Relaxed structures: Fm-3m AgBr(100) on Pbam PbZrO3(001)

4 cells of AgBr(100) on 1 of PbZrO3(001), with [001] along [100]; the film is strained by +2.8% and +2.5% in the plane and −2.2% along its normal. The learned potential PET-MAD placed the film on the substrate, for up to three pairs of terminations. DFT then relaxed up to 6 Å on each side of the interface, with the rest of the substrate held and the rest of the film rigid, and the same atoms of each slab alone.

The interface (32 Ag, 32 Br, 72 O, 24 Pb and 24 Zr atoms), relaxed in r2SCAN+rVV10:
184
Lattice="5.8805 0 0 0 11.8044 0 0 0 60.48" pbc="T T F"
Pb 0.816 1.592 7.653
Pb 3.759 4.315 7.652
Pb 1.85 7.668 7.995
O 4.185 7.847 7.957
O 1.24 9.854 7.956
Pb 4.792 10.034 7.989
O 4.606 2.264 8.119
O 1.671 3.641 8.119
O 0.28 0.316 9.546
O 3.228 5.578 9.551
O 0.258 6.092 9.787
O 3.192 11.617 9.784
Zr 4.489 7.271 9.922
Zr 1.544 10.436 9.921
Zr 4.364 1.495 10.056
Zr 1.427 4.406 10.056
O 2.529 8.52 10.062
O 5.467 9.186 10.061
O 2.973 2.888 10.563
O 0.034 3.013 10.56
Pb 1.242 1.543 12.043
Pb 4.179 4.365 12.044
O 4.12 7.146 11.986
O 1.182 10.557 11.985
O 4.71 1.018 12.065
O 1.774 4.884 12.066
Pb 1.685 7.46 12.054
Pb 4.629 10.252 12.056
O 0.182 2.816 13.827
O 3.122 3.086 13.827
O 2.759 8.718 13.827
O 5.699 8.989 13.827
Zr 4.36 1.469 14.093
Zr 1.42 4.433 14.093
Zr 4.46 7.371 14.093
Zr 1.52 10.335 14.093
O 2.94 0 14.273
O 0 5.902 14.273
O 0 0 14.48
O 2.94 5.902 14.48
Pb 1.189 1.45 16.138
O 4.562 1.858 16.138
O 1.622 4.045 16.138
Pb 4.129 4.452 16.138
Pb 1.752 7.352 16.138
O 4.259 7.76 16.138
O 1.319 9.947 16.138
Pb 4.692 10.354 16.138
O 0 0 17.796
O 2.94 5.902 17.796
O 2.94 0 18.003
O 0 5.902 18.003
Zr 4.36 1.469 18.183
Zr 1.42 4.433 18.183
Zr 4.46 7.371 18.183
Zr 1.52 10.335 18.183
O 0.182 2.816 18.448
O 3.122 3.086 18.448
O 2.759 8.718 18.448
O 5.699 8.989 18.448
O 4.705 1.11 20.234
Pb 1.231 1.52 20.234
Pb 4.172 4.382 20.234
O 1.764 4.792 20.234
O 4.116 7.013 20.234
Pb 1.709 7.422 20.234
Pb 4.649 10.284 20.234
O 1.176 10.694 20.234
O 0.182 2.816 22.02
O 3.122 3.086 22.02
O 2.759 8.718 22.02
O 5.699 8.989 22.02
Zr 4.36 1.469 22.286
Zr 1.42 4.433 22.286
Zr 4.46 7.371 22.286
Zr 1.52 10.335 22.286
O 2.94 0 22.466
O 0 5.902 22.466
O 0 0 22.673
O 2.94 5.902 22.673
Pb 1.189 1.45 24.331
O 4.562 1.858 24.331
O 1.622 4.045 24.331
Pb 4.129 4.452 24.331
Pb 1.752 7.352 24.331
O 4.259 7.76 24.331
O 1.319 9.947 24.331
Pb 4.692 10.354 24.331
O 0 0 25.989
O 2.94 5.902 25.989
O 2.941 -0.001 26.206
O 0.001 5.902 26.206
Zr 4.376 1.464 26.374
Zr 1.436 4.438 26.374
Zr 4.445 7.365 26.373
Zr 1.505 10.341 26.373
O 0.176 2.838 26.659
O 3.116 3.063 26.658
O 2.765 8.741 26.661
O 5.705 8.965 26.66
O 4.724 1.102 28.433
O 1.784 4.797 28.433
O 4.097 7.001 28.432
O 1.157 10.703 28.433
Pb 1.337 1.581 28.475
Pb 4.279 4.32 28.475
Pb 1.604 7.484 28.474
Pb 4.545 10.221 28.474
O 0.159 2.872 30.157
O 3.1 3.027 30.158
O 2.788 8.78 30.153
O 5.726 8.925 30.154
O 2.937 0.003 30.401
Zr 4.409 1.421 30.395
Zr 1.468 4.479 30.395
O 5.875 5.894 30.401
Zr 4.413 7.322 30.395
Zr 1.473 10.382 30.394
O 2.937 5.904 31.005
O 5.877 11.798 31.004
Ag 1.152 1.195 32.773
Ag 4.104 4.688 32.752
Ag 1.799 7.097 32.782
Ag 4.725 10.589 32.757
Br 3.979 1.766 33.169
Br 1.04 4.128 33.169
Br 4.856 7.665 33.167
Br 1.913 10.035 33.167
Br 1.382 1.387 35.802
Br 4.328 4.478 35.808
Br 1.574 7.291 35.8
Br 4.508 10.378 35.807
Ag 4.37 1.496 35.894
Ag 1.442 4.352 35.896
Ag 4.466 7.398 35.894
Ag 1.513 10.255 35.895
Ag 1.478 1.464 38.638
Br 4.418 1.464 38.638
Br 1.478 4.415 38.638
Ag 4.418 4.415 38.638
Ag 1.478 7.366 38.638
Br 4.418 7.366 38.638
Br 1.478 10.317 38.638
Ag 4.418 10.317 38.638
Br 1.478 1.464 41.445
Ag 4.418 1.464 41.445
Ag 1.478 4.415 41.445
Br 4.418 4.415 41.445
Br 1.478 7.366 41.445
Ag 4.418 7.366 41.445
Ag 1.478 10.317 41.445
Br 4.418 10.317 41.445
Ag 1.478 1.464 44.252
Br 4.418 1.464 44.252
Br 1.478 4.415 44.252
Ag 4.418 4.415 44.252
Ag 1.478 7.366 44.252
Br 4.418 7.366 44.252
Br 1.478 10.317 44.252
Ag 4.418 10.317 44.252
Br 1.478 1.464 47.059
Ag 4.418 1.464 47.059
Ag 1.478 4.415 47.059
Br 4.418 4.415 47.059
Br 1.478 7.366 47.059
Ag 4.418 7.366 47.059
Ag 1.478 10.317 47.059
Br 4.418 10.317 47.059
Br 4.433 1.473 49.815
Br 1.492 4.424 49.815
Br 4.433 7.375 49.815
Br 1.492 10.326 49.815
Ag 1.496 1.476 49.981
Ag 4.436 4.427 49.981
Ag 1.496 7.378 49.981
Ag 4.436 10.329 49.981
Ag 4.43 1.468 52.555
Ag 1.49 4.419 52.555
Ag 4.43 7.37 52.555
Ag 1.49 10.321 52.555
Br 1.486 1.47 52.794
Br 4.426 4.421 52.794
Br 1.486 7.372 52.794
Br 4.426 10.323 52.794

The strained slab of Fm-3m AgBr(100) alone (32 Ag and 32 Br atoms), relaxed in r2SCAN+rVV10:
64
Lattice="5.8805 0 0 0 11.8044 0 0 0 33.6" pbc="T T F"
Br 4.033 1.094 6.876
Br 1.096 4.047 6.873
Br 4.037 6.992 6.887
Br 1.098 9.919 6.87
Ag 3.808 3.805 7.316
Ag 0.874 6.738 7.33
Ag 3.816 9.701 7.315
Ag 0.839 0.795 7.366
Ag 4.503 1.58 9.641
Ag 1.564 4.54 9.632
Ag 4.496 7.478 9.649
Ag 1.549 10.436 9.641
Br 4.496 4.52 9.849
Br 4.487 10.429 9.847
Br 1.562 1.584 9.85
Br 1.55 7.484 9.854
Ag 1.506 1.529 12.592
Br 4.446 1.529 12.592
Br 1.506 4.48 12.592
Ag 4.446 4.48 12.592
Ag 1.506 7.431 12.592
Br 4.446 7.431 12.592
Br 1.506 10.383 12.592
Ag 4.446 10.383 12.592
Br 1.506 1.529 15.399
Ag 4.446 1.529 15.399
Ag 1.506 4.48 15.399
Br 4.446 4.48 15.399
Br 1.506 7.431 15.399
Ag 4.446 7.431 15.399
Ag 1.506 10.383 15.399
Br 4.446 10.383 15.399
Ag 1.506 1.529 18.206
Br 4.446 1.529 18.206
Br 1.506 4.48 18.206
Ag 4.446 4.48 18.206
Ag 1.506 7.431 18.206
Br 4.446 7.431 18.206
Br 1.506 10.383 18.206
Ag 4.446 10.383 18.206
Br 1.506 1.529 21.013
Ag 4.446 1.529 21.013
Ag 1.506 4.48 21.013
Br 4.446 4.48 21.013
Br 1.506 7.431 21.013
Ag 4.446 7.431 21.013
Ag 1.506 10.383 21.013
Br 4.446 10.383 21.013
Br 4.46 1.538 23.768
Br 1.52 4.489 23.768
Br 4.46 7.441 23.768
Br 1.52 10.392 23.768
Ag 1.524 1.542 23.935
Ag 4.464 4.493 23.935
Ag 1.524 7.444 23.935
Ag 4.464 10.395 23.935
Ag 4.457 1.534 26.509
Ag 1.517 4.485 26.509
Ag 4.457 7.436 26.509
Ag 1.517 10.387 26.509
Br 1.514 1.536 26.747
Br 4.454 4.487 26.747
Br 1.514 7.438 26.747
Br 4.454 10.389 26.747

The interface (32 Ag, 32 Br, 72 O, 24 Pb and 24 Zr atoms), relaxed in r2SCAN+rVV10:
184
Lattice="5.8805 0 0 0 11.8044 0 0 0 60.48" pbc="T T F"
Pb 1.123 1.361 7.759
Pb 4.069 4.543 7.767
Pb 1.805 7.257 7.775
Pb 4.75 10.448 7.774
O 4.814 0.945 7.898
O 1.878 4.953 7.899
O 3.997 6.843 7.9
O 1.06 10.867 7.9
O 0.334 2.697 9.579
O 3.272 3.201 9.578
O 2.614 8.608 9.579
O 5.556 9.095 9.574
Zr 4.384 1.483 9.865
Zr 1.443 4.419 9.865
O 5.875 5.896 9.932
Zr 4.435 7.383 9.864
Zr 1.496 10.324 9.865
O 2.944 11.802 9.935
O 2.935 5.903 10.403
O 5.878 11.8 10.404
Pb 1.174 1.439 11.939
O 4.551 1.85 11.927
O 1.608 4.05 11.927
Pb 4.113 4.468 11.94
Pb 1.763 7.347 11.941
O 4.275 7.749 11.927
O 1.337 9.956 11.927
Pb 4.701 10.369 11.942
O 0 0 13.591
O 2.94 5.902 13.591
O 2.94 0 13.798
O 0 5.902 13.798
Zr 4.36 1.469 13.979
Zr 1.42 4.433 13.979
Zr 4.46 7.371 13.979
Zr 1.52 10.335 13.979
O 0.182 2.816 14.244
O 3.122 3.086 14.244
O 2.759 8.718 14.244
O 5.699 8.989 14.244
O 4.705 1.11 16.03
Pb 1.231 1.52 16.03
Pb 4.172 4.382 16.03
O 1.764 4.792 16.03
O 4.116 7.013 16.03
Pb 1.709 7.422 16.03
Pb 4.649 10.284 16.03
O 1.176 10.694 16.03
O 0.182 2.816 17.816
O 3.122 3.086 17.816
O 2.759 8.718 17.816
O 5.699 8.989 17.816
Zr 4.36 1.469 18.081
Zr 1.42 4.433 18.081
Zr 4.46 7.371 18.081
Zr 1.52 10.335 18.081
O 2.94 0 18.262
O 0 5.902 18.262
O 0 0 18.469
O 2.94 5.902 18.469
Pb 1.189 1.45 20.127
O 4.562 1.858 20.127
O 1.622 4.045 20.127
Pb 4.129 4.452 20.127
Pb 1.752 7.352 20.127
O 4.259 7.76 20.127
O 1.319 9.947 20.127
Pb 4.692 10.354 20.127
O 0 0 21.784
O 2.94 5.902 21.784
O 2.94 0 21.991
O 0 5.902 21.991
Zr 4.36 1.469 22.172
Zr 1.42 4.433 22.172
Zr 4.46 7.371 22.172
Zr 1.52 10.335 22.172
O 0.182 2.816 22.437
O 3.122 3.086 22.437
O 2.759 8.718 22.437
O 5.699 8.989 22.437
O 4.705 1.11 24.223
Pb 1.231 1.52 24.223
Pb 4.172 4.382 24.223
O 1.764 4.792 24.223
O 4.116 7.013 24.223
Pb 1.709 7.422 24.223
Pb 4.649 10.284 24.223
O 1.176 10.694 24.223
O 0.17 2.83 25.99
O 3.11 3.074 25.989
O 2.803 8.758 25.959
O 5.743 8.95 25.959
Zr 4.382 1.471 26.265
Zr 1.442 4.434 26.265
Zr 4.439 7.393 26.262
Zr 1.499 10.315 26.262
O 2.91 0.027 26.473
O 5.851 5.878 26.474
O 0.006 0.015 26.689
O 2.946 5.891 26.688
Pb 1.362 1.333 28.304
O 4.426 1.867 28.333
O 1.488 4.039 28.333
Pb 4.302 4.572 28.305
O 4.352 7.736 28.329
O 1.412 9.974 28.329
Pb 1.629 7.268 28.488
Pb 4.57 10.443 28.487
O 0.075 0.121 29.995
O 3.016 5.788 29.995
O 0.101 6.049 30.089
O 3.041 11.664 30.089
Zr 4.337 1.565 30.29
Zr 1.397 4.342 30.29
Zr 4.424 7.418 30.29
Zr 1.484 10.293 30.29
O 2.619 8.554 30.535
O 5.559 9.159 30.534
O 2.644 2.694 30.637
O 5.584 3.215 30.635
Ag 1.68 7.565 32.526
Ag 4.619 10.16 32.518
Ag 1.713 1.69 32.617
Ag 4.649 4.23 32.61
Br 4.789 1.161 33.06
Br 1.847 4.758 33.059
Br 4.755 7.186 33.081
Br 1.816 10.537 33.081
Br 1.719 1.577 35.651
Br 4.659 4.376 35.655
Br 1.698 7.46 35.718
Br 4.639 10.299 35.722
Ag 4.611 1.46 35.817
Ag 1.67 4.508 35.819
Ag 4.585 7.373 35.832
Ag 1.646 10.402 35.833
Ag 1.74 1.498 38.549
Br 4.68 1.498 38.549
Br 1.74 4.449 38.549
Ag 4.68 4.449 38.549
Ag 1.74 7.401 38.549
Br 4.68 7.401 38.549
Br 1.74 10.352 38.549
Ag 4.68 10.352 38.549
Br 1.74 1.498 41.356
Ag 4.68 1.498 41.356
Ag 1.74 4.449 41.356
Br 4.68 4.449 41.356
Br 1.74 7.401 41.356
Ag 4.68 7.401 41.356
Ag 1.74 10.352 41.356
Br 4.68 10.352 41.356
Ag 1.74 1.498 44.163
Br 4.68 1.498 44.163
Br 1.74 4.449 44.163
Ag 4.68 4.449 44.163
Ag 1.74 7.401 44.163
Br 4.68 7.401 44.163
Br 1.74 10.352 44.163
Ag 4.68 10.352 44.163
Br 1.74 1.498 46.97
Ag 4.68 1.498 46.97
Ag 1.74 4.449 46.97
Br 4.68 4.449 46.97
Br 1.74 7.401 46.97
Ag 4.68 7.401 46.97
Ag 1.74 10.352 46.97
Br 4.68 10.352 46.97
Br 4.694 1.508 49.725
Br 1.754 4.459 49.725
Br 4.694 7.41 49.725
Br 1.754 10.361 49.725
Ag 1.758 1.511 49.892
Ag 4.698 4.462 49.892
Ag 1.758 7.413 49.892
Ag 4.698 10.364 49.892
Ag 4.691 1.503 52.466
Ag 1.751 4.454 52.466
Ag 4.691 7.405 52.466
Ag 1.751 10.356 52.466
Br 1.748 1.505 52.704
Br 4.688 4.456 52.704
Br 1.748 7.407 52.704
Br 4.688 10.358 52.704

The interface (32 Ag, 32 Br, 72 O, 24 Pb and 24 Zr atoms), relaxed in r2SCAN+rVV10:
184
Lattice="5.8805 0 0 0 11.8044 0 0 0 60.48" pbc="T T F"
O 0.055 2.835 7.616
O 2.994 3.064 7.617
O 2.888 8.742 7.614
O 5.832 8.959 7.604
O 2.938 0.002 7.89
Zr 4.312 1.585 7.918
Zr 1.372 4.317 7.919
O 5.872 5.895 7.896
Zr 4.505 7.492 7.917
Zr 1.564 10.216 7.92
O 2.937 5.903 8.2
O 0.001 11.802 8.2
Pb 1.255 1.322 9.716
Pb 4.201 4.589 9.712
Pb 1.68 7.224 9.724
Pb 4.617 10.495 9.731
O 4.401 1.775 9.857
O 1.453 4.12 9.858
O 4.426 7.681 9.858
O 1.484 10.019 9.86
O 0.002 0 11.455
O 2.937 5.905 11.452
O 5.878 5.901 11.793
O 2.945 11.802 11.791
Zr 4.368 1.481 11.934
Zr 1.427 4.426 11.933
Zr 4.452 7.381 11.933
Zr 1.513 10.328 11.934
O 0.182 2.816 12.19
O 3.122 3.086 12.19
O 2.759 8.718 12.19
O 5.699 8.989 12.19
O 4.705 1.11 13.976
Pb 1.231 1.52 13.976
Pb 4.172 4.382 13.976
O 1.764 4.792 13.976
O 4.116 7.013 13.976
Pb 1.709 7.422 13.976
Pb 4.649 10.284 13.976
O 1.176 10.694 13.976
O 0.182 2.816 15.762
O 3.122 3.086 15.762
O 2.759 8.718 15.762
O 5.699 8.989 15.762
Zr 4.36 1.469 16.027
Zr 1.42 4.433 16.027
Zr 4.46 7.371 16.027
Zr 1.52 10.335 16.027
O 2.94 0 16.208
O 0 5.902 16.208
O 0 0 16.415
O 2.94 5.902 16.415
Pb 1.189 1.45 18.073
O 4.562 1.858 18.073
O 1.622 4.045 18.073
Pb 4.129 4.452 18.073
Pb 1.752 7.352 18.073
O 4.259 7.76 18.073
O 1.319 9.947 18.073
Pb 4.692 10.354 18.073
O 0 0 19.731
O 2.94 5.902 19.731
O 2.94 0 19.938
O 0 5.902 19.938
Zr 4.36 1.469 20.118
Zr 1.42 4.433 20.118
Zr 4.46 7.371 20.118
Zr 1.52 10.335 20.118
O 0.182 2.816 20.383
O 3.122 3.086 20.383
O 2.759 8.718 20.383
O 5.699 8.989 20.383
O 4.705 1.11 22.169
Pb 1.231 1.52 22.169
Pb 4.172 4.382 22.169
O 1.764 4.792 22.169
O 4.116 7.013 22.169
Pb 1.709 7.422 22.169
Pb 4.649 10.284 22.169
O 1.176 10.694 22.169
O 0.182 2.816 23.955
O 3.122 3.086 23.955
O 2.759 8.718 23.955
O 5.699 8.989 23.955
Zr 4.36 1.469 24.221
Zr 1.42 4.433 24.221
Zr 4.46 7.371 24.221
Zr 1.52 10.335 24.221
O 2.94 0 24.401
O 0 5.902 24.401
O 0 0 24.608
O 2.94 5.902 24.608
Pb 1.152 1.459 26.27
O 4.562 1.824 26.27
O 1.621 4.079 26.27
Pb 4.092 4.444 26.271
Pb 1.79 7.353 26.258
O 4.259 7.721 26.271
O 1.319 9.987 26.271
Pb 4.731 10.355 26.258
O 2.918 5.92 27.951
O 5.859 11.789 27.952
O 2.917 0.027 28.292
Zr 4.362 1.514 28.343
Zr 1.422 4.39 28.343
O 5.858 5.878 28.293
Zr 4.462 7.415 28.339
Zr 1.522 10.293 28.34
O 0.213 2.772 28.493
O 3.152 3.131 28.494
O 2.767 8.712 28.511
O 5.709 8.995 28.511
Pb 1.251 1.291 30.234
Pb 4.191 4.614 30.234
Pb 1.704 7.19 30.221
Pb 4.645 10.52 30.221
O 4.809 1.087 30.374
O 1.869 4.819 30.374
O 4.017 6.976 30.374
O 1.077 10.733 30.374
Ag 4.353 1.51 32.713
Ag 1.411 4.41 32.715
Ag 4.479 7.408 32.716
Ag 1.534 10.318 32.722
Br 1.512 1.541 33.224
Br 4.451 4.385 33.225
Br 1.448 7.443 33.209
Br 4.388 10.286 33.21
Br 4.428 1.475 35.82
Br 1.488 4.458 35.82
Br 4.422 7.385 35.817
Br 1.481 10.353 35.816
Ag 1.483 7.388 35.944
Ag 4.422 10.337 35.945
Ag 1.468 1.486 35.951
Ag 4.41 4.435 35.951
Br 1.512 1.511 38.672
Ag 4.452 1.511 38.672
Ag 1.512 4.462 38.672
Br 4.452 4.462 38.672
Br 1.512 7.413 38.672
Ag 4.452 7.413 38.672
Ag 1.512 10.364 38.672
Br 4.452 10.364 38.672
Ag 1.512 1.511 41.479
Br 4.452 1.511 41.479
Br 1.512 4.462 41.479
Ag 4.452 4.462 41.479
Ag 1.512 7.413 41.479
Br 4.452 7.413 41.479
Br 1.512 10.364 41.479
Ag 4.452 10.364 41.479
Br 1.512 1.511 44.286
Ag 4.452 1.511 44.286
Ag 1.512 4.462 44.286
Br 4.452 4.462 44.286
Br 1.512 7.413 44.286
Ag 4.452 7.413 44.286
Ag 1.512 10.364 44.286
Br 4.452 10.364 44.286
Ag 1.512 1.511 47.093
Br 4.452 1.511 47.093
Br 1.512 4.462 47.093
Ag 4.452 4.462 47.093
Ag 1.512 7.413 47.093
Br 4.452 7.413 47.093
Br 1.512 10.364 47.093
Ag 4.452 10.364 47.093
Br 1.526 1.52 49.849
Br 4.466 4.471 49.849
Br 1.526 7.422 49.849
Br 4.466 10.373 49.849
Ag 4.47 1.524 50.015
Ag 1.529 4.475 50.015
Ag 4.47 7.426 50.015
Ag 1.529 10.377 50.015
Ag 1.523 1.516 52.589
Ag 4.463 4.467 52.589
Ag 1.523 7.418 52.589
Ag 4.463 10.369 52.589
Br 4.46 1.518 52.828
Br 1.52 4.469 52.828
Br 4.46 7.42 52.828
Br 1.52 10.371 52.828
